Relaxed surfaces of Na11Zr24N36 (P-31m)

Miller indices refer to the conventional cell with roughly a = 11.4 Å, c = 8.4 Å. A slab's termination, or an adsorbate's site, needn't be the most stable one. Unless it was free, the lattice is the bulk crystal's, which may come from another functional.

A (0001) slab (72 N, 22 Na and 48 Zr atoms), relaxed in r2SCAN with the first 47 atoms held:
142
Lattice="11.3615 0 0 -5.6808 9.8394 0 0 0 29.9475" pbc="T T F"
N 1.925 0 12.273
N 7.581 0 12.327
N 4.739 1.641 12.323
N -0.962 1.667 12.273
N 1.89 3.274 12.327
N 7.571 3.284 12.323
N -0.949 4.925 12.323
N 4.732 4.914 12.323
N -3.791 6.565 12.327
N 1.89 6.555 12.323
N -0.941 8.198 12.323
N 4.719 8.173 12.273
Na 5.681 0 14.091
Na 2.756 1.591 14.091
Na 8.605 1.591 14.091
Na 0 3.183 14.091
Na 5.681 3.28 14.091
Na -2.84 4.92 14.091
Na 2.84 4.92 14.091
Na 0 6.56 14.091
Na 5.681 6.657 14.091
Na -2.924 8.248 14.091
Na 2.924 8.248 14.091
N 3.78 0 15.856
N 9.437 0 15.91
N 6.622 1.641 15.86
N 0.962 1.667 15.91
N -1.89 3.274 15.856
N 3.791 3.284 15.86
N 0.949 4.925 15.86
N 6.629 4.914 15.86
N -1.89 6.555 15.86
N 3.791 6.565 15.856
N -4.719 8.173 15.91
N 0.941 8.198 15.86
Zr 1.878 0 16.82
Zr -0.939 1.626 16.82
Zr 4.726 1.644 16.831
Zr 7.575 3.271 16.831
Zr -0.939 4.914 16.831
Zr 4.742 4.925 16.831
Zr 1.894 6.569 16.831
Zr -0.955 8.196 16.831
Zr 4.742 8.213 16.82
Zr 7.565 0 16.853
Zr 1.898 3.288 16.853
Zr -3.783 6.552 16.853
N 3.788 0 7.63
N 9.468 0 7.629
N 0.947 1.64 7.629
N 6.628 1.639 7.628
N -1.894 3.281 7.63
N 3.786 3.28 7.628
N 0.947 4.919 7.628
N 6.628 4.921 7.628
N -1.895 6.56 7.628
N 3.787 6.558 7.63
N -4.734 8.199 7.629
N 0.947 8.2 7.628
Zr 1.894 0 8.406
Zr 7.577 0 8.416
Zr -0.947 1.641 8.406
Zr 4.734 1.64 8.409
Zr 1.892 3.278 8.416
Zr 7.574 3.28 8.409
Zr -0.947 4.92 8.409
Zr 4.734 4.919 8.409
Zr -3.788 6.562 8.416
Zr 1.893 6.559 8.409
Zr -0.946 8.199 8.409
Zr 4.734 8.199 8.406
N 0 0 9.971
N 5.69 0 9.966
N 2.847 1.645 9.962
N 8.514 1.643 9.962
N 0.001 3.288 9.962
N 5.681 3.28 9.97
N -2.845 4.927 9.966
N 2.836 4.912 9.966
N 0 6.56 9.97
N 5.682 6.552 9.962
N -2.834 8.195 9.962
N 2.833 8.196 9.962
Zr 3.797 0 11.289
Zr 9.483 0 11.314
Zr 0.939 1.627 11.314
Zr 6.635 1.642 11.307
Zr -1.898 3.288 11.289
Zr 3.786 3.272 11.307
Zr 0.941 4.915 11.307
Zr 6.622 4.925 11.307
Zr -1.895 6.567 11.307
Zr 3.782 6.551 11.289
Zr -4.742 8.213 11.314
Zr 0.954 8.197 11.307
N 0 0 18.314
N 5.683 0 18.31
N 2.856 1.648 18.31
N 8.507 1.649 18.31
N -0.001 3.297 18.31
N 5.681 3.28 18.311
N -2.842 4.922 18.31
N 2.839 4.917 18.31
N 5.68 6.542 18.31
N 0 6.56 18.311
N -2.825 8.192 18.31
N 2.826 8.19 18.31
Zr 3.794 0 19.674
Zr 9.488 0 19.717
Zr 0.937 1.623 19.717
Zr 6.635 1.644 19.697
Zr -1.897 3.286 19.674
Zr 3.787 3.271 19.697
Zr 0.939 4.916 19.697
Zr 6.62 4.924 19.697
Zr -1.893 6.568 19.697
Zr 3.784 6.554 19.674
Zr -4.744 8.217 19.717
Zr 0.954 8.195 19.697
N 1.924 0 20.682
N 7.584 0 20.733
N 4.736 1.642 20.723
N -0.962 1.666 20.682
N 1.889 3.272 20.733
N 7.572 3.281 20.723
N -0.946 4.923 20.723
N 4.734 4.917 20.723
N -3.792 6.568 20.733
N 1.891 6.559 20.723
N -0.944 8.198 20.723
N 4.719 8.173 20.682
Na 5.681 0 22.345
Na 2.785 1.597 22.326
Na 8.586 1.614 22.326
Na -0.01 3.211 22.326
Na -2.841 4.92 22.345
Na 2.84 4.919 22.345
Na 5.671 6.629 22.326
Na -2.895 8.242 22.326
Na 2.905 8.226 22.326
Na 5.681 3.28 22.36
Na 0 6.56 22.36

A (10-11) slab (72 N, 22 Na and 48 Zr atoms), relaxed in r2SCAN with the first 51 atoms held:
142
Lattice="11.3615 0 0 5.6808 12.9089 0 0 0 28.2304" pbc="T T F"
N 6.629 5.513 11.743
N 12.31 5.504 11.75
N 13.286 12.346 12.198
N 7.581 12.38 12.238
Zr 4.742 6.133 12.49
Zr 10.422 6.141 12.483
N 5.681 8.318 12.522
N 11.362 8.304 12.534
Na 2.924 1.827 12.553
Na 8.437 1.827 12.553
Zr 6.636 10.497 12.559
Zr 12.3 10.517 12.556
N 3.791 4.252 12.809
N 9.472 4.262 12.806
N 10.399 11.075 13.276
N 16.101 11.127 13.298
Na 11.362 0.614 13.583
Zr 7.579 4.907 13.56
Zr 13.256 4.88 13.554
N 8.521 7.068 13.583
N 14.202 7.068 13.583
Zr 9.463 9.229 13.606
Zr 15.148 9.257 13.612
N 12.303 3.009 13.869
N 6.643 3.061 13.89
N 7.571 9.875 14.361
N 13.252 9.885 14.358
Zr 4.742 3.62 14.611
Zr 10.406 3.64 14.607
N 5.681 5.832 14.633
N 11.362 5.818 14.645
Na 8.605 12.31 14.614
Na 14.118 12.31 14.614
Zr 6.62 7.995 14.683
Zr 12.301 8.004 14.677
N 9.461 1.756 14.928
N 3.756 1.791 14.969
N 4.732 8.632 15.417
N 10.413 8.624 15.423
Na 11.362 11.097 15.644
Zr 1.885 2.402 15.688
Zr 7.559 2.38 15.663
N 2.825 4.575 15.701
N 8.537 4.575 15.701
Zr 3.783 6.741 15.719
Zr 9.467 6.743 15.747
Na 5.681 11.023 15.706
N 0.941 0.508 15.994
N 6.643 0.52 16.048
N 7.571 7.376 16.488
N 13.252 7.381 16.479
Na 8.113 8.93 6.637
Na 13.819 8.98 6.608
N 6.541 10.401 7.534
N 12.228 10.4 7.538
Zr 6.329 2.271 8.234
Zr 11.983 2.277 8.224
Zr 10.574 11.169 8.337
Zr 16.247 11.171 8.343
N 5.486 0.464 8.357
N 11.157 0.467 8.385
N 9.468 9.393 8.525
N 15.147 9.392 8.523
N 4.777 3.176 8.938
N 10.44 3.178 8.96
Zr 7.579 9.968 9.256
Zr 13.259 9.961 9.255
Zr 3.784 1.231 9.446
Na 5.545 5.64 9.4
Na 11.224 5.661 9.391
Zr 9.467 1.232 9.502
N 8.549 12.127 9.48
N 14.252 12.132 9.476
N 6.607 8.033 9.648
N 12.288 8.039 9.662
N 1.778 2.023 9.864
N 7.461 2.016 9.9
Zr 4.71 8.593 10.281
Zr 10.389 8.604 10.284
N 5.696 10.898 10.316
N 11.368 10.9 10.323
Zr 0.995 0.051 10.418
Zr 6.654 0.054 10.447
Na 2.913 4.342 10.417
Na 8.58 4.347 10.428
N 3.802 6.743 10.677
N 9.484 6.75 10.675
N 4.699 0.772 11.163
N 10.404 0.773 11.23
Zr 7.565 7.412 11.385
Zr 13.25 7.41 11.397
Na 5.703 3.058 11.51
Na 11.388 3.117 11.453
N 8.513 9.58 11.466
N 14.213 9.576 11.47
Zr 9.461 11.741 11.521
Zr 15.133 11.708 11.499
Zr 4.771 1.18 16.707
Zr 10.427 1.155 16.709
N 5.673 3.311 16.732
N 11.35 3.303 16.754
Zr 6.636 5.465 16.842
Zr 12.315 5.486 16.834
Na 8.5 9.755 16.781
Na 14.159 9.763 16.785
N 9.488 12.119 16.989
N 15.16 12.109 16.99
N 4.723 6.132 17.525
N 10.399 6.135 17.551
Na 5.612 8.506 17.819
Na 11.29 8.536 17.821
Zr 7.539 12.837 17.803
N 2.825 1.985 17.9
N 8.539 1.994 17.916
Zr 3.82 4.267 17.911
Zr 9.498 4.265 17.941
Zr 13.202 12.868 17.855
N 6.738 10.855 18.328
N 12.417 10.87 18.374
N 7.608 4.845 18.57
N 13.278 4.845 18.558
N 11.325 0.744 18.736
Zr 10.407 11.643 18.73
Zr 16.09 11.614 18.711
N 5.637 0.756 18.772
Na 8.655 7.182 18.884
Na 14.367 7.185 18.868
Zr 12.331 2.948 18.965
Zr 6.653 2.986 19.12
N 9.431 9.704 19.243
N 15.11 9.692 19.232
N 4.703 3.464 19.636
N 10.439 3.484 19.703
N 8.712 12.402 19.827
N 14.435 12.39 19.847
Zr 3.664 1.711 19.887
Zr 9.394 1.672 19.862
Zr 7.886 10.594 19.981
Zr 13.584 10.591 20.002
N 7.745 2.385 20.709
N 1.985 2.472 20.688
Na 11.726 3.821 21.697
